Relaxed structures from a DFT study of these cases:
- Co (P63/mmc)
- pseudomorphic Co on Cu(110)

They can include metastable forms and reference structures, such as a clean host or a free molecule. Learned potentials proposed many of the starting structures, and made any amorphous part.

A clean slab (Cu11), relaxed in r2SCAN+rVV10 with the first 3 atoms held:
11
Lattice="2.5177 0 0 0 3.5606 0 0 0 34.6" pbc="T T F"
Cu 0 0 2
Cu 1.259 1.78 3.259
Cu 0 0 4.518
Cu 1.259 1.78 5.775
Cu 0 0 7.032
Cu 1.259 1.78 8.289
Cu 0 0 9.547
Cu 1.259 1.78 10.806
Cu 0 0 12.051
Cu 1.259 1.78 13.355
Cu 0 0 14.494

Whole layers (CoCu11, net moment 2 μB), relaxed in r2SCAN+rVV10 with the first 3 atoms held:
12
Lattice="2.5177 0 0 0 3.5606 0 0 0 34.6" pbc="T T F"
Cu 0 0 2
Cu 1.259 1.78 3.259
Cu 0 0 4.518
Cu 1.26 1.78 5.776
Cu 0.001 0 7.042
Cu 1.26 1.78 8.296
Cu 0.003 0 9.565
Cu 1.261 1.78 10.817
Cu 0.005 0 12.087
Cu 1.267 1.781 13.334
Cu 0.018 0 14.637
Co 1.366 1.781 15.804

A clean slab (Cu11), relaxed in PBEsol with the first 3 atoms held:
11
Lattice="2.52 0 0 0 3.5638 0 0 0 34.6311" pbc="T T F"
Cu 0 0 2.002
Cu 1.26 1.782 3.262
Cu 0 0 4.522
Cu 1.26 1.782 5.778
Cu 0 0 7.036
Cu 1.26 1.782 8.294
Cu 0 0 9.553
Cu 1.26 1.782 10.813
Cu 0 0 12.057
Cu 1.26 1.782 13.363
Cu 0 0 14.499

Whole layers (CoCu11, net moment 1.9 μB), relaxed in PBEsol with the first 3 atoms held:
12
Lattice="2.52 0 0 0 3.5638 0 0 0 34.6311" pbc="T T F"
Cu 0 0 2.002
Cu 1.26 1.782 3.262
Cu 0 0 4.522
Cu 1.26 1.782 5.78
Cu 0 0 7.045
Cu 1.261 1.782 8.301
Cu 0.001 0 9.567
Cu 1.261 1.782 10.824
Cu 0.001 0 12.091
Cu 1.262 1.782 13.334
Cu 0.002 0 14.673
Co 1.262 1.782 15.75

A clean slab (Cu11), relaxed in rev-vdW-DF2 with the first 3 atoms held:
11
Lattice="2.5511 0 0 0 3.6078 0 0 0 35.0588" pbc="T T F"
Cu 0 0 2.026
Cu 1.276 1.804 3.302
Cu 0 0 4.578
Cu 1.276 1.804 5.85
Cu 0 0 7.123
Cu 1.276 1.804 8.396
Cu 0 0 9.67
Cu 1.276 1.804 10.946
Cu 0 0 12.205
Cu 1.276 1.804 13.527
Cu 0 0 14.684

Whole layers (CoCu11, net moment 1.8 μB), relaxed in rev-vdW-DF2 with the first 3 atoms held:
12
Lattice="2.5511 0 0 0 3.6078 0 0 0 35.0588" pbc="T T F"
Cu 0 0 2.026
Cu 1.276 1.804 3.302
Cu 0 0 4.578
Cu 1.276 1.804 5.852
Cu 0.001 0 7.132
Cu 1.277 1.804 8.405
Cu 0.002 0 9.686
Cu 1.278 1.804 10.959
Cu 0.003 0 12.242
Cu 1.28 1.804 13.498
Cu 0.005 0 14.858
Co 1.28 1.804 15.944

A clean slab (Cu11), relaxed in RPBE with the first 3 atoms held:
11
Lattice="2.5973 0 0 0 3.6731 0 0 0 35.6934" pbc="T T F"
Cu 0 0 2.063
Cu 1.299 1.837 3.362
Cu 0 0 4.661
Cu 1.299 1.837 5.956
Cu 0 0 7.252
Cu 1.299 1.837 8.548
Cu 0 0 9.846
Cu 1.299 1.837 11.143
Cu 0 0 12.427
Cu 1.299 1.837 13.772
Cu 0 0 14.943

Whole layers (CoCu11, net moment 1.9 μB), relaxed in RPBE with the first 3 atoms held:
12
Lattice="2.5973 0 0 0 3.6731 0 0 0 35.6934" pbc="T T F"
Cu 0 0 2.063
Cu 1.299 1.837 3.362
Cu 0 0 4.661
Cu 1.299 1.837 5.958
Cu 0.001 0 7.262
Cu 1.301 1.837 8.557
Cu 0.003 0 9.862
Cu 1.303 1.837 11.158
Cu 0.005 0 12.464
Cu 1.304 1.837 13.745
Cu 0.006 0 15.124
Co 1.305 1.837 16.231

Whole layers (Co2Cu11, net moment 3.3 μB), relaxed in PBEsol with the first 3 atoms held:
13
Lattice="2.52 0 0 0 3.5638 0 0 0 34.6311" pbc="T T F"
Cu 0 0 2.002
Cu 1.26 1.782 3.262
Cu 0 0 4.522
Cu 1.259 1.782 5.779
Cu 2.517 0 7.041
Cu 1.256 1.782 8.297
Cu 2.515 0 9.56
Cu 1.253 1.782 10.817
Cu 2.512 0 12.076
Cu 1.251 1.782 13.346
Cu 2.51 0 14.567
Co 1.249 1.782 15.947
Co 2.508 0 16.928

Whole layers (Co2Cu11, net moment 3.4 μB), relaxed in rev-vdW-DF2 with the first 3 atoms held:
13
Lattice="2.5511 0 0 0 3.6078 0 0 0 35.0588" pbc="T T F"
Cu 0 0 2.026
Cu 1.276 1.804 3.302
Cu 0 0 4.578
Cu 1.277 1.804 5.851
Cu 0.001 0 7.13
Cu 1.277 1.804 8.402
Cu 0.002 0 9.682
Cu 1.277 1.804 10.954
Cu 0.001 0 12.23
Cu 1.276 1.804 13.517
Cu 0.001 0 14.751
Co 1.279 1.804 16.154
Co 2.547 0 17.136

Whole layers (Co2Cu11, net moment 3.5 μB), relaxed in RPBE with the first 3 atoms held:
13
Lattice="2.5973 0 0 0 3.6731 0 0 0 35.6934" pbc="T T F"
Cu 0 0 2.063
Cu 1.299 1.837 3.362
Cu 0 0 4.661
Cu 1.3 1.837 5.956
Cu 0.003 0 7.257
Cu 1.303 1.837 8.551
Cu 0.006 0 9.852
Cu 1.306 1.837 11.148
Cu 0.009 0 12.446
Cu 1.309 1.837 13.755
Cu 0.012 0 15.012
Co 1.309 1.837 16.449
Co 2.589 0 17.436

Whole layers (Co2Cu11, net moment 3.8 μB), relaxed in r2SCAN+rVV10 with the first 3 atoms held:
13
Lattice="2.5177 0 0 0 3.5606 0 0 0 34.6" pbc="T T F"
Cu 0 0 2
Cu 1.259 1.78 3.259
Cu 0 0 4.518
Cu 1.258 1.78 5.775
Cu 2.517 0 7.034
Cu 1.258 1.78 8.291
Cu 2.517 0 9.55
Cu 1.258 1.78 10.807
Cu 2.516 0 12.064
Cu 1.258 1.78 13.334
Cu 2.516 0 14.56
Co 1.257 1.78 15.969
Co 2.515 0 16.993

Whole layers (Co2Cu11, net moment 3.8 μB), relaxed in r2SCAN+rVV10 with the first 3 atoms held:
13
Lattice="2.5177 0 0 0 3.5606 0 0 0 34.6" pbc="T T F"
Cu 0 0 2
Cu 1.259 1.78 3.259
Cu 0 0 4.518
Cu 1.259 1.78 5.776
Cu 0 0 7.035
Cu 1.259 1.78 8.292
Cu 0.001 0 9.552
Cu 1.26 1.78 10.81
Cu 0 0 12.066
Cu 1.262 1.78 13.335
Cu 0.018 0 14.565
Co 1.265 1.78 15.923
Co 2.266 0 16.996

Whole layers (Co2Cu11, net moment 3.8 μB), relaxed in r2SCAN+rVV10 with the first 3 atoms held:
13
Lattice="2.5177 0 0 0 3.5606 0 0 0 34.6" pbc="T T F"
Cu 0 0 2
Cu 1.259 1.78 3.259
Cu 0 0 4.518
Cu 1.259 1.78 5.775
Cu 0 0 7.034
Cu 1.259 1.78 8.291
Cu 0 0 9.551
Cu 1.259 1.78 10.808
Cu 0 0 12.068
Cu 1.259 1.78 13.317
Cu 0 0 14.606
Co 1.259 1.78 15.793
Co 1.259 0 17.09

Whole layers (Co2Cu11, net moment 3.8 μB), relaxed in r2SCAN+rVV10 with the first 3 atoms held:
13
Lattice="2.5177 0 0 0 3.5606 0 0 0 34.6" pbc="T T F"
Cu 0 0 2
Cu 1.259 1.78 3.259
Cu 0 0 4.518
Cu 1.259 1.78 5.774
Cu 0 0 7.034
Cu 1.259 1.78 8.29
Cu 0 0 9.548
Cu 1.259 1.78 10.81
Cu 0 0 12.051
Cu 1.259 1.78 13.354
Cu 0 0 14.505
Co 0 1.78 16.064
Co 1.259 0 16.891

Whole layers (Co2Cu11, net moment 3.8 μB), relaxed in r2SCAN+rVV10 with the first 3 atoms held:
13
Lattice="2.5177 0 0 0 3.5606 0 0 0 34.6" pbc="T T F"
Cu 0 0 2
Cu 1.259 1.78 3.259
Cu 0 0 4.518
Cu 1.259 1.78 5.776
Cu 2.517 0 7.035
Cu 1.258 1.78 8.292
Cu 2.517 0 9.552
Cu 1.258 1.78 10.81
Cu 2.517 0 12.066
Cu 1.255 1.78 13.335
Cu 2.5 0 14.566
Co 1.252 1.78 15.922
Co 0.252 0 16.996

Whole layers (Co3Cu11, net moment 5.1 μB), relaxed in PBEsol with the first 3 atoms held:
14
Lattice="2.52 0 0 0 3.5638 0 0 0 34.6311" pbc="T T F"
Cu 0 0 2.002
Cu 1.26 1.782 3.262
Cu 0 0 4.522
Cu 1.26 1.782 5.779
Cu 0.001 0 7.044
Cu 1.262 1.782 8.301
Cu 0.002 0 9.566
Cu 1.263 1.782 10.824
Cu 0.005 0 12.088
Cu 1.269 1.782 13.348
Cu 0.01 0 14.607
Co 1.266 1.782 15.875
Co 0.004 0 17.113
Co 1.266 1.782 18.117

Whole layers (Co3Cu11, net moment 5.1 μB), relaxed in rev-vdW-DF2 with the first 3 atoms held:
14
Lattice="2.5511 0 0 0 3.6078 0 0 0 35.0588" pbc="T T F"
Cu 0 0 2.026
Cu 1.276 1.804 3.302
Cu 0 0 4.578
Cu 1.275 1.804 5.851
Cu 2.551 0 7.132
Cu 1.275 1.804 8.404
Cu 2.55 0 9.685
Cu 1.275 1.804 10.958
Cu 2.55 0 12.238
Cu 1.274 1.804 13.515
Cu 2.55 0 14.787
Co 1.274 1.804 16.071
Co 2.549 0 17.318
Co 1.274 1.804 18.328

Whole layers (Co3Cu11, net moment 5.3 μB), relaxed in RPBE with the first 3 atoms held:
14
Lattice="2.5973 0 0 0 3.6731 0 0 0 35.6934" pbc="T T F"
Cu 0 0 2.063
Cu 1.299 1.837 3.362
Cu 0 0 4.661
Cu 1.3 1.837 5.957
Cu 0.002 0 7.261
Cu 1.302 1.837 8.556
Cu 0.004 0 9.861
Cu 1.304 1.836 11.156
Cu 0.007 0 12.46
Cu 1.307 1.836 13.761
Cu 0.01 0 15.055
Co 1.31 1.836 16.369
Co 0.014 0 17.63
Co 1.312 1.836 18.647

Whole layers (Co3Cu11, net moment 5.7 μB), relaxed in r2SCAN+rVV10 with the first 3 atoms held:
14
Lattice="2.5177 0 0 0 3.5606 0 0 0 34.6" pbc="T T F"
Cu 0 0 2
Cu 1.259 1.78 3.259
Cu 0 0 4.518
Cu 1.259 1.78 5.776
Cu 2.517 0 7.04
Cu 1.258 1.78 8.295
Cu 2.517 0 9.56
Cu 1.257 1.78 10.816
Cu 2.516 0 12.079
Cu 1.255 1.78 13.341
Cu 2.495 0 14.594
Co 1.193 1.78 15.888
Co 2.306 0 17.121
Co 1.097 1.78 18.154

Whole layers (Co3Cu11, net moment 6 μB), relaxed in r2SCAN+rVV10 with the first 3 atoms held:
14
Lattice="2.5177 0 0 0 3.5606 0 0 0 34.6" pbc="T T F"
Cu 0 0 2
Cu 1.259 1.78 3.259
Cu 0 0 4.518
Cu 1.259 1.78 5.775
Cu 0 0 7.039
Cu 1.259 1.78 8.292
Cu 0 0 9.56
Cu 1.259 1.78 10.808
Cu 0 0 12.083
Cu 1.259 1.78 13.323
Cu 0 0 14.631
Co 1.259 1.78 15.835
Co 1.259 0 17.195
Co 1.259 1.78 18.566

Whole layers (Co3Cu11, net moment 5.7 μB), relaxed in r2SCAN+rVV10 with the first 3 atoms held:
14
Lattice="2.5177 0 0 0 3.5606 0 0 0 34.6" pbc="T T F"
Cu 0 0 2
Cu 1.259 1.78 3.259
Cu 0 0 4.518
Cu 1.259 1.78 5.775
Cu 0 0 7.04
Cu 1.259 1.78 8.294
Cu 0 0 9.559
Cu 1.259 1.78 10.818
Cu 0 0 12.065
Cu 1.259 1.78 13.373
Cu 0 0 14.523
Co 0 1.78 16.049
Co 1.259 0 16.898
Co 1.259 1.78 18.292

Whole layers (Co3Cu11, net moment 5.8 μB), relaxed in r2SCAN+rVV10 with the first 3 atoms held:
14
Lattice="2.5177 0 0 0 3.5606 0 0 0 34.6" pbc="T T F"
Cu 0 0 2
Cu 1.259 1.78 3.259
Cu 0 0 4.518
Cu 1.259 1.78 5.776
Cu 0 0 7.04
Cu 1.259 1.78 8.295
Cu 0 0 9.559
Cu 1.259 1.78 10.82
Cu 0 0 12.061
Cu 1.259 1.78 13.383
Cu 0 0 14.509
Co 0 1.78 16.021
Co 0 0 17.428
Co 1.259 1.78 18.222

Whole layers (Co3Cu11, net moment 5.7 μB), relaxed in r2SCAN+rVV10 with the first 3 atoms held:
14
Lattice="2.5177 0 0 0 3.5606 0 0 0 34.6" pbc="T T F"
Cu 0 0 2
Cu 1.259 1.78 3.259
Cu 0 0 4.518
Cu 1.26 1.78 5.776
Cu 0.002 0 7.039
Cu 1.261 1.78 8.295
Cu 0.003 0 9.56
Cu 1.263 1.78 10.816
Cu 0.004 0 12.08
Cu 1.266 1.78 13.341
Cu 0.026 0 14.594
Co 1.331 1.78 15.887
Co 0.221 0 17.121
Co 1.43 1.78 18.155

Whole layers (CoCu11, net moment 1.9 μB), relaxed in r2SCAN+rVV10 with the first 3 atoms held:
12
Lattice="2.5177 0 0 0 3.5606 0 0 0 34.6" pbc="T T F"
Cu 0 0 2
Cu 1.259 1.78 3.259
Cu 0 0 4.518
Cu 1.259 1.78 5.775
Cu 0 0 7.039
Cu 1.259 1.78 8.292
Cu 0 0 9.559
Cu 1.259 1.78 10.809
Cu 0 0 12.084
Cu 1.259 1.78 13.329
Co 0 0 14.658
Cu 1.259 1.78 15.805

Whole layers (CoCu11, net moment 1.6 μB), relaxed in PBEsol with the first 3 atoms held:
12
Lattice="2.52 0 0 0 3.5638 0 0 0 34.6311" pbc="T T F"
Cu 0 0 2.002
Cu 1.26 1.782 3.262
Cu 0 0 4.522
Cu 1.26 1.782 5.78
Cu 0 0 7.048
Cu 1.26 1.782 8.303
Cu 0 0 9.574
Cu 1.26 1.782 10.825
Cu 0 0 12.101
Cu 1.26 1.782 13.341
Co 0 0 14.639
Cu 1.26 1.782 15.772

Whole layers (CoCu11, net moment 1.6 μB), relaxed in rev-vdW-DF2 with the first 3 atoms held:
12
Lattice="2.5511 0 0 0 3.6078 0 0 0 35.0588" pbc="T T F"
Cu 0 0 2.026
Cu 1.276 1.804 3.302
Cu 0 0 4.578
Cu 1.276 1.804 5.851
Cu 0 0 7.135
Cu 1.276 1.804 8.405
Cu 0 0 9.692
Cu 1.276 1.804 10.957
Cu 0 0 12.249
Cu 1.276 1.804 13.505
Co 0 0 14.816
Cu 1.276 1.804 15.97

Whole layers (CoCu11, net moment 1.7 μB), relaxed in RPBE with the first 3 atoms held:
12
Lattice="2.5973 0 0 0 3.6731 0 0 0 35.6934" pbc="T T F"
Cu 0 0 2.063
Cu 1.299 1.837 3.362
Cu 0 0 4.661
Cu 1.299 1.837 5.957
Cu 0 0 7.263
Cu 1.299 1.837 8.555
Cu 0 0 9.865
Cu 1.299 1.837 11.153
Cu 0 0 12.469
Cu 1.299 1.837 13.75
Co 0 0 15.093
Cu 1.299 1.837 16.264
